Relaxed point defects in Ag2S3 (Fdd2)

Each is one defect in a periodic cell, named by the atoms that it adds and removes. Nearby atoms may have rearranged, and its site needn't be the most stable one. Unless it was free, the lattice is the bulk crystal's, which may come from another functional.

One interstitial H atom (Ag20HS30, charge +1), loosely relaxed in r2SCAN+rVV10:
51
Lattice="-6.0811 8.3721 0 -6.0811 -8.3721 0 -6.0811 0 10.9615" pbc="T T T"
S -1.398 -1.149 0.134
S -10.802 0.998 0.167
S -9.161 -4.142 0.251
Ag -8.441 0.656 0.988
S -4.299 -3.193 1.129
Ag -3.745 -0.72 1.06
S -11.933 -0.411 1.201
S -7.807 3.088 1.203
H -12.625 0.478 2
Ag -5.505 3.553 2.038
Ag -6.592 -3.42 2.131
S -4.813 1.108 2.315
S -7.342 -1.044 2.387
S -9.096 4.17 2.42
S -7.8 -5.195 3.344
Ag -9.63 -0.749 3.277
Ag -2.555 0.799 3.29
S -10.442 -3.134 3.404
S -6.074 0.07 3.606
Ag -11.566 3.449 4.304
Ag -6.694 4.924 4.294
S -13.491 -0.997 4.434
S -10.865 1.026 4.435
S -9.129 -4.203 4.61
Ag -3.666 -0.723 5.424
Ag -8.562 0.76 5.453
S -10.423 5.232 5.547
S -7.816 3.168 5.614
S -12.173 0.006 5.697
Ag -11.571 -4.899 6.488
Ag -6.673 -3.409 6.456
S -7.386 -1.002 6.72
S -4.741 1.062 6.756
S -9.132 4.226 6.836
Ag -14.532 0.711 7.537
Ag -9.68 -0.729 7.672
S -13.846 3.136 7.7
S -10.386 -3.166 7.794
S -6.073 0.021 7.973
Ag -11.463 3.439 8.534
Ag -12.7 -3.471 8.698
S -13.441 -1.053 8.877
S -10.821 1.023 8.949
S -9.076 -4.263 8.991
Ag -15.778 -0.733 9.687
Ag -8.497 0.74 9.888
S -7.864 3.178 9.956
S -10.483 5.241 9.96
S -12.176 -0.003 10.157
Ag -12.856 4.769 10.666
Ag -11.651 -4.957 10.911

One interstitial H atom (Ag20HS30, charge -1), loosely relaxed in r2SCAN+rVV10:
51
Lattice="-6.0811 8.3721 0 -6.0811 -8.3721 0 -6.0811 0 10.9615" pbc="T T T"
S -9.181 -4.106 0.128
Ag -8.2 0.96 0.723
S -7.736 3.414 1.105
S -4.279 -2.843 1.173
Ag -3.502 -0.391 1.371
S -11.123 1.275 1.978
Ag -6.625 -3.267 2.138
Ag -5.423 3.496 2.057
S -7.477 -0.871 2.319
Ag -13.001 -0.239 2.391
S -9.034 4.451 2.356
S -4.696 1.176 2.732
S -7.911 -5.171 3.08
Ag -9.884 -0.61 3.173
S -10.44 -3.058 3.444
S -6.212 0.098 3.673
Ag -11.643 3.2 4.006
Ag -6.656 4.845 4.293
S -9.06 -4.227 4.515
S -13.627 -1.156 4.512
S -10.984 0.985 5.109
Ag -3.849 -0.762 5.164
S -10.572 5.095 5.35
Ag -8.505 0.557 5.432
S -7.935 3.05 5.431
S -12.412 -0.223 5.982
Ag -6.812 -3.662 6.213
Ag -11.688 -5.11 6.411
S -9.241 4.141 6.634
S -7.423 -1.21 6.792
S -4.774 0.912 6.762
S -10.478 -3.215 7.519
Ag -9.767 -0.753 7.635
Ag -14.602 0.511 7.594
S -13.999 3.036 7.726
S -6.091 -0.141 7.988
Ag -12.791 -3.455 8.467
Ag -11.71 3.478 8.574
S -9.196 -4.162 8.859
S -11.015 1.01 8.867
S -13.578 -1.158 9.16
S -10.392 5.235 9.697
Ag -8.751 0.873 9.82
Ag -15.981 -0.68 9.913
S -13.862 -5.156 9.967
S -12.188 -0.046 10.233
Ag -11.565 -4.555 10.818
H -6.371 -0.126 10.773
Ag -12.596 5.093 10.804
S -16.754 1.41 10.893
S -7.473 -0.947 10.956

One interstitial H atom (Ag20HS30, atomic moments summing to 0.7 μB), loosely relaxed in r2SCAN+rVV10:
51
Lattice="-6.0811 8.3721 0 -6.0811 -8.3721 0 -6.0811 0 10.9615" pbc="T T T"
S -9.12 -4.191 0.238
S -10.496 1.238 0.337
Ag -4.054 -0.641 0.872
S -12.627 0.094 0.995
S -4.383 -3.177 1.126
Ag -8.31 0.678 1.201
S -7.777 3.204 1.197
H -11.909 -0.846 1.655
Ag -6.631 -3.562 2.088
Ag -5.486 3.499 2.087
S -9.113 4.257 2.399
S -7.212 -1.084 2.477
S -4.699 1.119 2.476
Ag -2.297 0.594 3.01
Ag -9.547 -0.798 3.316
S -7.774 -5.298 3.37
S -10.371 -3.175 3.425
S -5.96 0.027 3.724
Ag -11.502 3.402 4.279
Ag -6.617 4.898 4.319
S -10.861 0.948 4.445
S -9.072 -4.28 4.631
S -13.505 -1.104 4.552
Ag -3.658 -0.653 5.385
Ag -8.525 0.73 5.49
S -7.863 3.154 5.543
S -10.44 5.242 5.554
S -12.178 -0.023 5.74
Ag -6.71 -3.459 6.382
Ag -11.641 -5.011 6.499
S -7.43 -1.055 6.797
S -9.133 4.217 6.81
S -4.763 1.008 6.858
Ag -9.893 -0.744 7.501
Ag -14.561 0.68 7.629
S -10.438 -3.192 7.66
S -13.881 3.133 7.743
S -6.093 -0.06 8.061
Ag -11.555 3.579 8.606
Ag -12.734 -3.448 8.66
S -10.925 1.123 8.786
S -9.126 -4.183 8.939
S -13.474 -1.053 9.014
Ag -8.559 0.74 9.573
Ag -15.817 -0.607 9.922
S -7.82 3.145 9.938
S -10.395 5.292 9.962
S -12.159 0.119 10.132
Ag -11.545 -4.979 10.762
Ag -12.704 4.938 10.823
S -7.862 -1.238 10.952

One Ag vacancy (Ag23S36), relaxed in r2SCAN+rVV10:
59
Lattice="0 -8.3721 -6.5769 0 -16.7443 0 -12.1621 -16.7443 -13.1538" pbc="T T T"
S -10.784 -32.415 -17.526
Ag -11.592 -29.929 -17.466
Ag -9.602 -25.985 -16.426
S -12.078 -33.494 -16.292
S -10.378 -28.35 -16.023
Ag -11.446 -21.582 -15.594
S -10.889 -24.1 -15.415
S -8.977 -29.563 -15.035
Ag -9.793 -34.021 -14.304
Ag -8.642 -24.296 -14.276
S -7.937 -21.888 -14.059
S -10.543 -19.771 -14.136
Ag -6.852 -28.695 -13.353
S -7.475 -26.181 -13.198
S -11.075 -32.315 -13.014
S -9.256 -20.793 -12.858
S -10.401 -28.391 -12.225
Ag -9.864 -25.966 -12.234
Ag -8.816 -15.866 -12.035
S -6.142 -25.287 -11.883
S -7.743 -30.339 -11.691
Ag -5.378 -29.878 -10.997
Ag -6.699 -20.051 -11.008
S -7.366 -17.633 -10.991
S -4.692 -15.634 -10.872
S -9.167 -29.133 -10.73
Ag -8.463 -24.494 -10.089
S -7.75 -22.016 -9.922
Ag -3.357 -25.939 -9.794
S -6.071 -16.641 -9.682
S -4.273 -28.259 -9.435
Ag -5.39 -21.699 -8.981
S -4.779 -24.153 -8.877
Ag -6.642 -11.814 -8.727
S -7.447 -26.158 -8.553
S -2.902 -12.734 -8.425
Ag -3.608 -17.414 -7.841
Ag -2.538 -24.068 -7.683
S -4.523 -19.818 -7.646
S -6.051 -25.037 -7.477
S -1.751 -21.8 -7.006
Ag -0.713 -11.881 -6.725
S -1.423 -9.379 -6.692
Ag -5.62 -13.364 -6.508
S -4.816 -15.752 -6.436
S -3.295 -20.662 -6.183
Ag -3.724 -9.096 -5.673
Ag -2.497 -16.046 -5.514
S -4.331 -11.565 -5.389
S -0.116 -8.483 -5.325
S -1.687 -13.631 -5.226
Ag -0.537 -20.386 -4.811
S -1.189 -17.844 -4.382
S -3.036 -12.531 -4.069
Ag -2.292 -7.726 -3.539
S -1.662 -5.263 -3.25
S -1.283 -9.494 -2.049
Ag -0.392 -11.936 -1.754
S -0.018 -8.287 -0.912
